Relaxed structures from a DFT study of the gas-phase addition WO2Cl2 + HCl → WO(OH)Cl3

They can include metastable forms and fragments. Learned potentials proposed many of the starting structures.

A free molecule (3 Cl, 1 H, 2 O and 1 W atoms, singlet), relaxed in ωB97X-D3(BJ):
7
pbc="F F F"
W -0.187 -0.094 0.297
Cl -2.217 -1.158 0.254
Cl -1.334 1.738 -0.49
Cl 0.701 -2.125 -0.308
O 1.357 0.697 -0.385
H 1.626 0.836 -1.301
O 0.054 0.106 1.932
